Relaxed surfaces of MgAg2GeS4 (I-42m)

Miller indices refer to the conventional cell with roughly a = 5.7 Å, c = 11.2 Å. A slab's termination, or an adsorbate's site, needn't be the most stable one. Unless it was free, the lattice is the bulk crystal's, which may come from another functional.

A (001) slab (4 Ag, 2 Ge, 2 Mg and 8 S atoms), relaxed in r2SCAN:
16
Lattice="5.524 0 0 0 5.524 0 0 0 26.1401" pbc="T T F"
Ag 0 2.762 8.296
S 1.472 1.026 8.784
S 4.052 4.498 8.784
Ge 0 0 10.143
Mg 2.762 2.762 10.102
S 4.315 1.353 11.457
S 1.209 4.171 11.457
Ag 2.762 0 12.904
Ag 0 2.762 13.236
S 1.553 1.409 14.684
S 3.971 4.115 14.684
Mg 0 0 16.038
Ge 2.762 2.762 15.997
S 4.234 1.736 17.356
S 1.29 3.788 17.356
Ag 2.762 0 17.844

A (001) slab with Ag2S4 beyond the crystal's formula (10 Ag, 4 Ge, 4 Mg and 20 S atoms), relaxed in r2SCAN:
38
Lattice="5.524 0 0 0 11.048 0 0 0 29.3796" pbc="T T F"
S 0.812 0.613 7.362
S 4.703 10.435 7.359
Ag 2.755 0 8.881
Ag 0.688 2.237 9.13
Ag 4.828 8.815 9.127
S 1.63 4.097 10.37
S 3.906 6.959 10.384
S 4.082 1.494 10.452
S 1.439 9.544 10.461
Mg 0.008 5.524 11.638
Mg 5.523 -0.001 11.826
Ge 2.79 2.808 11.756
Ge 2.738 8.242 11.767
S 1.509 1.523 13.074
S 4.097 4.066 13.051
S 1.447 6.969 13.066
S 4.004 9.54 13.089
Ag 2.754 0.016 14.693
Ag 0.01 2.777 14.708
Ag 2.772 5.509 14.671
Ag 5.516 8.27 14.687
S 4.209 1.317 16.314
S 1.335 4.22 16.329
S 4.271 6.763 16.306
S 1.242 9.794 16.29
Ge 5.5 0.044 17.612
Ge 0.028 5.478 17.623
Mg 2.761 8.287 17.553
Mg 2.77 2.762 17.741
S 1.32 6.792 18.927
S 4.201 9.79 18.918
S 1.144 1.327 18.996
S 4.392 4.189 19.01
Ag 3.45 6.049 20.249
Ag 2.066 10.519 20.253
Ag 5.517 8.286 20.499
S 3.574 7.673 22.018
S 1.941 8.899 22.02

A (001) slab with Ag2S4 beyond the crystal's formula (4 Ag, 1 Ge, 1 Mg and 8 S atoms, net moment 1.1 μB), relaxed in r2SCAN:
14
Lattice="5.524 0 0 0 5.524 0 0 0 23.5096" pbc="T T F"
S 4.807 0.717 7.506
S 0.717 4.807 7.506
Ag 2.762 0 8.75
Ag 0 2.762 8.75
S 1.495 1.495 10.429
S 4.029 4.029 10.429
Mg 0 0 11.755
Ge 2.762 2.762 11.755
S 4.029 1.495 13.081
S 1.495 4.029 13.081
Ag 2.762 0 14.76
Ag 0 2.762 14.76
S 0.717 0.717 16.004
S 4.807 4.807 16.004

A (001) slab with Ag4Ge4S14 beyond the crystal's formula (8 Ag, 6 Ge, 2 Mg and 22 S atoms), relaxed in r2SCAN:
38
Lattice="5.524 0 0 0 11.048 0 0 0 28.7706" pbc="T T F"
S 0.409 8.893 7.265
S 3.329 0.519 7.563
S 4.561 7.436 7.668
Ge 5.211 10.578 8.603
S 1.743 0.859 8.87
Ge 5.514 6.289 9.349
S 4.622 4.341 9.56
S 1.897 7.023 9.931
S 4.763 10.149 10.643
Ag 2.433 10.926 11.139
Ag 2.975 5.15 11.331
Ag 0.207 7.895 11.523
Ag 5.182 3.159 11.645
S 3.991 1.426 12.998
S 1.577 4.04 13.061
S 4.065 6.943 13.093
S 1.503 9.531 13.092
Mg 0 0 14.385
Ge 2.844 2.727 14.38
Mg 0.099 5.524 14.385
Ge 2.844 8.321 14.391
S 1.503 1.517 15.679
S 4.065 4.105 15.678
S 1.577 7.008 15.71
S 3.991 9.622 15.772
Ag 5.182 7.889 17.125
Ag 0.207 3.153 17.248
Ag 2.975 5.898 17.439
Ag 2.433 0.122 17.632
S 4.763 0.899 18.128
S 1.897 4.025 18.84
S 4.622 6.707 19.211
Ge 5.514 4.759 19.422
S 1.743 10.189 19.9
Ge 5.211 0.47 20.168
S 4.561 3.612 21.103
S 3.329 10.529 21.207
S 0.409 2.155 21.506
